Relaxed structures: Fm-3m LiCl(100) on Pn-3m Cu2O(110)

6 cells of LiCl(100) on 3 of Cu2O(110), with [011] along [1-11]; the film is strained by +2.2% and −3.7% in the plane and +0.6% along its normal. The learned potential PET-MAD placed the film on the substrate, for up to three pairs of terminations. DFT then relaxed up to 6 Å on each side of the interface, with the rest of the substrate held and the rest of the film rigid, and the same atoms of each slab alone.

The interface (48 Cl, 96 Cu, 48 Li and 48 O atoms), relaxed in r2SCAN+rVV10:
240
Lattice="4.2398 5.996 0 -8.4796 5.996 0 0 0 56" pbc="T T F"
Cu -2.422 3.002 6.685
Cu 1.818 3.002 6.685
Cu -2.422 8.998 6.685
O -4.191 3.002 7.338
O 0.049 3.002 7.338
O -4.191 8.998 7.338
O -6.235 6.001 7.367
O -1.995 6.001 7.367
O 2.245 6.001 7.367
Cu -0.877 1.411 7.496
Cu -5.115 4.595 7.5
Cu -0.875 4.595 7.5
Cu -5.117 7.407 7.496
Cu -0.877 7.407 7.496
Cu -5.115 10.591 7.5
Cu -7.337 6.001 8.814
Cu -3.097 6.001 8.814
Cu 1.143 6.001 8.814
Cu -3.316 2.997 9.001
Cu 0.923 2.997 9.001
Cu -3.316 8.993 9.001
O -8.429 6.001 10.314
O -4.189 6.001 10.314
O 0.05 6.001 10.314
Cu -1 1.518 10.357
O -2.087 3.004 10.381
Cu -5.236 4.486 10.352
Cu -0.996 4.486 10.352
Cu -5.24 7.514 10.357
Cu -1 7.514 10.357
O -6.327 9 10.381
O -2.087 9 10.381
Cu -5.236 10.482 10.352
Cu -3.18 2.998 11.836
Cu 1.06 2.998 11.836
Cu -7.42 5.996 11.836
Cu -3.18 5.996 11.836
Cu 1.06 5.996 11.836
Cu -3.18 8.994 11.836
Cu -1.06 1.499 13.335
O -4.24 2.998 13.335
O 0 2.998 13.335
Cu -5.3 4.497 13.335
Cu -1.06 4.497 13.335
Cu 3.18 4.497 13.335
O -6.36 5.996 13.335
O -2.12 5.996 13.335
O 2.12 5.996 13.335
Cu -5.3 7.495 13.335
Cu -1.06 7.495 13.335
O -4.24 8.994 13.335
Cu -3.18 2.998 14.834
Cu 1.06 2.998 14.834
Cu -7.42 5.996 14.834
Cu -3.18 5.996 14.834
Cu 1.06 5.996 14.834
Cu -3.18 8.994 14.834
O 0 0 16.333
Cu -1.06 1.499 16.333
O -2.12 2.998 16.333
O 2.12 2.998 16.333
Cu -5.3 4.497 16.333
Cu -1.06 4.497 16.333
Cu 3.18 4.497 16.333
O -4.24 5.996 16.333
O 0 5.996 16.333
Cu -5.3 7.495 16.333
Cu -1.06 7.495 16.333
O -2.12 8.994 16.333
Cu -3.18 2.998 17.832
Cu 1.06 2.998 17.832
Cu -7.42 5.996 17.832
Cu -3.18 5.996 17.832
Cu 1.06 5.996 17.832
Cu -3.18 8.994 17.832
Cu -1.06 1.499 19.331
O -4.24 2.998 19.331
O 0 2.998 19.331
Cu -5.3 4.497 19.331
Cu -1.06 4.497 19.331
Cu 3.18 4.497 19.331
O -6.36 5.996 19.331
O -2.12 5.996 19.331
O 2.12 5.996 19.331
Cu -5.3 7.495 19.331
Cu -1.06 7.495 19.331
O -4.24 8.994 19.331
Cu -3.18 2.998 20.83
Cu 1.06 2.998 20.83
Cu -7.42 5.996 20.83
Cu -3.18 5.996 20.83
Cu 1.06 5.996 20.83
Cu -3.18 8.994 20.83
O 0 0 22.329
Cu -1.06 1.499 22.329
O -2.12 2.998 22.329
O 2.12 2.998 22.329
Cu -5.3 4.497 22.329
Cu -1.06 4.497 22.329
Cu 3.18 4.497 22.329
O -4.24 5.996 22.329
O 0 5.996 22.329
Cu -5.3 7.495 22.329
Cu -1.06 7.495 22.329
O -2.12 8.994 22.329
Cu -3.18 2.998 23.828
Cu 1.06 2.998 23.828
Cu -7.42 5.996 23.828
Cu -3.18 5.996 23.828
Cu 1.06 5.996 23.828
Cu -3.18 8.994 23.828
Cu -1.041 7.5 25.25
Cu -0.996 1.499 25.286
O -4.24 3.021 25.316
Cu -5.27 4.54 25.292
Cu -1.018 4.467 25.27
O -6.328 6.042 25.295
O -2.074 5.974 25.272
O 2.199 5.982 25.256
Cu -5.244 7.521 25.32
Cu -5.226 10.475 25.279
O 0.072 2.99 25.377
O -4.152 8.992 25.387
Cu 0.959 5.966 26.611
Cu -7.538 5.974 26.685
Cu -3.232 6.04 26.702
Cu -3.288 2.971 26.894
Cu 0.949 2.942 27.006
Cu -3.189 9.074 26.966
O -0.332 5.979 27.922
Cu -1.209 7.622 27.984
Cu -1.329 1.388 28.099
Cu -1.336 4.43 28.096
Cu -5.388 4.624 28.123
O 3.987 5.885 28.096
Cu 2.919 4.384 28.178
O -4.305 6.113 28.195
Cu -5.464 7.549 28.197
O -2.31 2.908 28.439
O -2.154 9.136 28.487
O 1.867 2.931 28.603
Cu 0.951 5.692 29.237
Cu -7.269 6.039 29.25
Cu -2.846 6.23 29.367
Li -2.776 2.502 30.181
Li -2.235 9.29 30.36
Li 1.659 2.877 30.509
Cl -1.673 6.998 31.071
Cl -0.69 2.329 31.309
Cl -3.725 4.26 31.311
Cl 1.406 5.318 31.298
Cl -6.498 6.211 31.261
Cl -4.41 9.2 31.306
Li -1.241 4.651 31.615
Li 3.779 5.762 31.607
Li -4.154 6.765 31.654
Li -0.823 2.27 33.925
Li -3.759 4.126 33.885
Li -4.388 9.23 33.913
Cl 1.64 2.754 33.998
Cl -1.192 4.777 33.958
Cl 3.761 5.755 33.966
Cl -4.028 6.715 33.975
Cl 0.93 7.72 33.983
Cl -1.935 9.723 33.977
Li 1.275 5.25 34.081
Li -6.504 6.245 34.098
Li -1.486 7.318 34.085
Cl -0.843 2.246 36.538
Li 1.63 2.746 36.538
Cl -3.669 4.245 36.538
Li -1.196 4.744 36.538
Cl 1.277 5.244 36.538
Li 3.75 5.744 36.538
Cl -6.496 6.243 36.538
Li -4.023 6.743 36.538
Cl -1.55 7.243 36.538
Li 0.924 7.742 36.538
Cl -4.376 9.241 36.538
Li -1.903 9.741 36.538
Li -0.843 2.246 39.095
Cl 1.63 2.746 39.095
Li -3.669 4.245 39.095
Cl -1.196 4.744 39.095
Li 1.277 5.244 39.095
Cl 3.75 5.744 39.095
Li -6.496 6.243 39.095
Cl -4.023 6.743 39.095
Li -1.55 7.243 39.095
Cl 0.924 7.742 39.095
Li -4.376 9.241 39.095
Cl -1.903 9.741 39.095
Cl -0.843 2.246 41.653
Li 1.63 2.746 41.653
Cl -3.669 4.245 41.653
Li -1.196 4.744 41.653
Cl 1.277 5.244 41.653
Li 3.75 5.744 41.653
Cl -6.496 6.243 41.653
Li -4.023 6.743 41.653
Cl -1.55 7.243 41.653
Li 0.924 7.742 41.653
Cl -4.376 9.241 41.653
Li -1.903 9.741 41.653
Li -0.843 2.246 44.21
Cl 1.63 2.746 44.21
Li -3.669 4.245 44.21
Cl -1.196 4.744 44.21
Li 1.277 5.244 44.21
Cl 3.75 5.744 44.21
Li -6.496 6.243 44.21
Cl -4.023 6.743 44.21
Li -1.55 7.243 44.21
Cl 0.924 7.742 44.21
Li -4.376 9.241 44.21
Cl -1.903 9.741 44.21
Cl -0.844 2.245 46.739
Cl -3.67 4.244 46.739
Cl 1.276 5.243 46.739
Cl -6.497 6.243 46.739
Cl -1.55 7.242 46.739
Cl -4.377 9.241 46.739
Li 1.639 2.752 46.806
Li -1.188 4.751 46.806
Li 3.759 5.75 46.806
Li -4.014 6.75 46.806
Li 0.932 7.749 46.806
Li -1.895 9.748 46.806
Li -0.84 2.251 49.177
Li -3.667 4.25 49.177
Li 1.28 5.249 49.177
Li -6.493 6.248 49.177
Li -1.547 7.248 49.177
Li -4.373 9.246 49.177
Cl 1.633 2.747 49.353
Cl -1.194 4.745 49.353
Cl 3.753 5.745 49.353
Cl -4.02 6.744 49.353
Cl 0.926 7.743 49.353
Cl -1.901 9.742 49.353

The strained slab of Fm-3m LiCl(100) alone (48 Cl and 48 Li atoms), relaxed in r2SCAN+rVV10:
96
Lattice="4.2398 5.996 0 -8.4796 5.996 0 0 0 32" pbc="T T F"
Cl -0.816 2.272 7.02
Cl -3.65 4.263 7.02
Cl 1.305 5.27 7.018
Cl -6.472 6.265 7.021
Cl -1.532 7.258 7.024
Cl -4.349 9.264 7.02
Li 1.651 2.775 7.205
Li -1.174 4.77 7.205
Li 3.779 5.775 7.207
Li -3.996 6.768 7.202
Li 0.941 7.768 7.205
Li -1.885 9.767 7.204
Li -0.817 2.272 9.557
Cl 1.656 2.769 9.636
Li -3.648 4.267 9.553
Cl -1.172 4.765 9.635
Li 1.298 5.266 9.555
Cl 3.777 5.767 9.634
Li -6.474 6.271 9.559
Cl -3.998 6.764 9.636
Li -1.527 7.267 9.566
Cl 0.948 7.767 9.634
Li -4.349 9.265 9.552
Cl -1.877 9.763 9.633
Cl -0.818 2.268 12.166
Li 1.655 2.767 12.166
Cl -3.644 4.266 12.166
Li -1.171 4.766 12.166
Cl 1.302 5.266 12.166
Li 3.775 5.765 12.166
Cl -6.471 6.265 12.166
Li -3.998 6.765 12.166
Cl -1.524 7.264 12.166
Li 0.949 7.764 12.166
Cl -4.351 9.263 12.166
Li -1.878 9.763 12.166
Li -0.818 2.268 14.723
Cl 1.655 2.767 14.723
Li -3.644 4.266 14.723
Cl -1.171 4.766 14.723
Li 1.302 5.266 14.723
Cl 3.775 5.765 14.723
Li -6.471 6.265 14.723
Cl -3.998 6.765 14.723
Li -1.524 7.264 14.723
Cl 0.949 7.764 14.723
Li -4.351 9.263 14.723
Cl -1.878 9.763 14.723
Cl -0.818 2.268 17.281
Li 1.655 2.767 17.281
Cl -3.644 4.266 17.281
Li -1.171 4.766 17.281
Cl 1.302 5.266 17.281
Li 3.775 5.765 17.281
Cl -6.471 6.265 17.281
Li -3.998 6.765 17.281
Cl -1.524 7.264 17.281
Li 0.949 7.764 17.281
Cl -4.351 9.263 17.281
Li -1.878 9.763 17.281
Li -0.818 2.268 19.838
Cl 1.655 2.767 19.838
Li -3.644 4.266 19.838
Cl -1.171 4.766 19.838
Li 1.302 5.266 19.838
Cl 3.775 5.765 19.838
Li -6.471 6.265 19.838
Cl -3.998 6.765 19.838
Li -1.524 7.264 19.838
Cl 0.949 7.764 19.838
Li -4.351 9.263 19.838
Cl -1.878 9.763 19.838
Cl -0.818 2.267 22.367
Li 1.664 2.774 22.434
Cl -3.645 4.266 22.367
Li -1.163 4.773 22.434
Cl 1.302 5.265 22.367
Li 3.784 5.772 22.434
Cl -6.472 6.264 22.367
Li -3.989 6.771 22.434
Cl -1.525 7.264 22.367
Li 0.957 7.771 22.434
Cl -4.352 9.262 22.367
Li -1.87 9.769 22.434
Li -0.815 2.273 24.806
Li -3.642 4.271 24.806
Li 1.305 5.271 24.806
Li -6.468 6.27 24.806
Li -1.522 7.269 24.806
Li -4.348 9.268 24.806
Cl 1.658 2.768 24.982
Cl -1.169 4.767 24.982
Cl 3.778 5.766 24.982
Cl -3.995 6.766 24.982
Cl 0.951 7.765 24.982
Cl -1.875 9.764 24.982
